Relaxed structures: Au(001) on TiC(110) (rock salt structure)

The metal film is strained to fit the substrate, and the learned potential PET-MAD placed it. DFT then relaxed the substrate's upper half and the film's two nearest planes, with the rest of the film rigid.

The interface (36 Au, 36 C and 36 Ti atoms), relaxed in r2SCAN+rVV10:
108
Lattice="3.0553 8.6417 0 -9.1659 0 0 0 0 26.8685" pbc="T T F"
C -6.112 2.162 5.5
C -3.056 2.162 5.5
C -0.001 2.162 5.5
C -6.112 6.483 5.5
C -3.056 6.483 5.5
C -0.001 6.483 5.5
Ti -6.11 0 5.62
Ti -3.055 0 5.62
Ti 0.001 0 5.62
Ti -6.11 4.321 5.62
Ti -3.055 4.321 5.62
Ti 0.001 4.321 5.62
C -7.638 0.001 6.951
C -4.583 0.001 6.951
C -1.527 0.001 6.951
Ti -7.638 2.16 6.975
Ti -4.583 2.16 6.975
Ti -1.528 2.16 6.975
C -4.583 4.321 6.951
C -1.527 4.321 6.951
C 1.528 4.321 6.951
Ti -4.583 6.481 6.975
Ti -1.528 6.481 6.975
Ti 1.527 6.481 6.975
Ti -6.111 0 8.559
Ti -3.055 0 8.559
Ti 0 0 8.559
C -6.111 2.16 8.559
C -3.055 2.16 8.559
C 0 2.16 8.559
Ti -6.111 4.321 8.559
Ti -3.055 4.321 8.559
Ti 0 4.321 8.559
C -6.111 6.481 8.559
C -3.055 6.481 8.559
C 0 6.481 8.559
C -4.583 0 10.047
Ti -7.644 2.161 10.02
Ti -4.585 2.164 10.018
Ti -1.531 2.162 10.03
Ti -4.58 6.48 10.03
Ti -1.525 6.479 10.017
Ti 1.533 6.482 10.02
C -7.644 0 10.056
C -1.522 0 10.056
C -4.586 4.318 10.067
C -1.525 4.323 10.067
C 1.528 4.321 10.063
Ti -6.12 0.005 11.577
Ti 0.001 0.001 11.618
C -6.136 2.161 11.639
C -3.071 2.154 11.636
Ti -6.109 4.311 11.612
Ti -3.055 4.321 11.636
Ti -0.003 4.331 11.611
C -3.041 6.488 11.636
C 0.026 6.482 11.639
Ti 0.009 8.637 11.577
C -0.026 2.169 11.654
C -6.084 6.473 11.655
C -4.584 0.001 13.032
Ti -4.607 2.098 13
Ti -1.574 2.145 13.007
Ti -7.677 2.161 12.998
Ti -4.537 6.496 13.008
Ti -1.505 6.543 12.999
Ti 1.566 6.483 12.998
C -7.636 0.021 13.132
C -4.553 4.281 13.127
C -1.556 4.361 13.118
C 1.526 8.623 13.131
C -7.636 4.323 13.156
Au -6.07 4.045 14.686
Au -0.048 4.598 14.675
Au -4.576 0.008 15.116
Au -7.337 0.727 15.173
Au 1.239 7.923 15.176
Au -3.426 2.901 15.268
Au -2.674 5.773 15.287
Au -0.766 1.926 15.485
Au -5.339 6.729 15.485
Au -7.946 3.018 16.999
Au -5.449 1.914 17.074
Au 1.871 5.71 17.072
Au -0.654 6.755 17.077
Au -1.597 3.953 17.239
Au -4.5 4.71 17.237
Au -2.777 0.965 17.265
Au -3.328 7.712 17.271
Au 0.007 0.019 17.356
Au -4.578 0.02 19.18
Au -7.294 0.98 19.18
Au -0.844 1.94 19.18
Au -3.56 2.901 19.18
Au -6.276 3.861 19.18
Au 0.175 4.821 19.18
Au -2.541 5.781 19.18
Au -5.257 6.742 19.18
Au 1.193 7.702 19.18
Au 0.005 0.02 21.23
Au -2.711 0.98 21.23
Au -5.427 1.941 21.23
Au 1.023 2.901 21.23
Au -1.693 3.861 21.23
Au -4.408 4.821 21.23
Au 2.042 5.781 21.23
Au -0.674 6.742 21.23
Au -3.39 7.702 21.23

The substrate's slab alone (36 C and 36 Ti atoms), relaxed in r2SCAN+rVV10:
72
Lattice="3.0553 8.6417 0 -9.1659 0 0 0 0 26.8685" pbc="T T F"
C -6.112 2.162 5.5
C -3.056 2.162 5.5
C -0.001 2.162 5.5
C -6.112 6.483 5.5
C -3.056 6.483 5.5
C -0.001 6.483 5.5
Ti -6.11 0 5.62
Ti -3.055 0 5.62
Ti 0.001 0 5.62
Ti -6.11 4.321 5.62
Ti -3.055 4.321 5.62
Ti 0.001 4.321 5.62
C -7.638 0.001 6.951
C -4.583 0.001 6.951
C -1.527 0.001 6.951
Ti -7.638 2.16 6.975
Ti -4.583 2.16 6.975
Ti -1.528 2.16 6.975
C -4.583 4.321 6.951
C -1.527 4.321 6.951
C 1.528 4.321 6.951
Ti -4.583 6.481 6.975
Ti -1.528 6.481 6.975
Ti 1.527 6.481 6.975
Ti -6.111 0 8.559
Ti -3.055 0 8.559
Ti 0 0 8.559
C -6.111 2.16 8.559
C -3.055 2.16 8.559
C 0 2.16 8.559
Ti -6.111 4.321 8.559
Ti -3.055 4.321 8.559
Ti 0 4.321 8.559
C -6.111 6.481 8.559
C -3.055 6.481 8.559
C 0 6.481 8.559
C -7.638 0 10.027
C -4.583 0 10.027
C -1.527 0 10.027
Ti -7.638 2.16 10.003
Ti -4.583 2.16 10.003
Ti -1.527 2.16 10.003
C -4.583 4.321 10.027
C -1.527 4.321 10.027
C 1.528 4.321 10.027
Ti -4.583 6.481 10.003
Ti -1.528 6.481 10.003
Ti 1.528 6.481 10.003
Ti -6.111 0 11.625
Ti -3.055 0 11.625
Ti 0 0 11.625
C -6.11 2.16 11.639
C -3.055 2.16 11.639
C 0 2.16 11.639
Ti -6.111 4.321 11.625
Ti -3.055 4.321 11.625
Ti 0 4.321 11.625
C -6.11 6.481 11.639
C -3.055 6.481 11.639
C 0 6.481 11.639
Ti -7.638 2.16 12.958
Ti -4.583 2.16 12.958
Ti -1.527 2.16 12.958
Ti -4.583 6.481 12.958
Ti -1.528 6.481 12.958
Ti 1.528 6.481 12.958
C -7.638 0 13.073
C -4.583 0 13.073
C -1.527 0 13.073
C -4.583 4.321 13.073
C -1.527 4.321 13.073
C 1.528 4.321 13.073

The strained film alone (36 Au atoms), relaxed in r2SCAN+rVV10:
36
Lattice="3.0553 8.6417 0 -9.1659 0 0 0 0 26.8685" pbc="T T F"
Au -4.614 0.349 15.604
Au -7.33 1.309 15.604
Au -0.88 2.269 15.604
Au -3.596 3.229 15.604
Au -6.312 4.19 15.604
Au 0.138 5.15 15.604
Au -2.578 6.11 15.604
Au -5.293 7.07 15.604
Au 1.157 8.03 15.604
Au -0.03 0.35 17.547
Au -2.746 1.311 17.547
Au -5.461 2.271 17.547
Au 0.989 3.231 17.547
Au -1.727 4.191 17.547
Au -4.443 5.151 17.547
Au 2.007 6.112 17.547
Au -0.709 7.072 17.547
Au -3.425 8.032 17.547
Au -4.609 0.354 19.519
Au -7.325 1.314 19.519
Au -0.875 2.274 19.519
Au -3.591 3.235 19.519
Au -6.307 4.195 19.519
Au 0.143 5.155 19.519
Au -2.572 6.115 19.519
Au -5.288 7.075 19.519
Au 1.162 8.036 19.519
Au -0.026 0.354 21.569
Au -2.742 1.314 21.569
Au -5.458 2.275 21.569
Au 0.992 3.235 21.569
Au -1.724 4.195 21.569
Au -4.439 5.155 21.569
Au 2.011 6.115 21.569
Au -0.705 7.075 21.569
Au -3.421 8.036 21.569
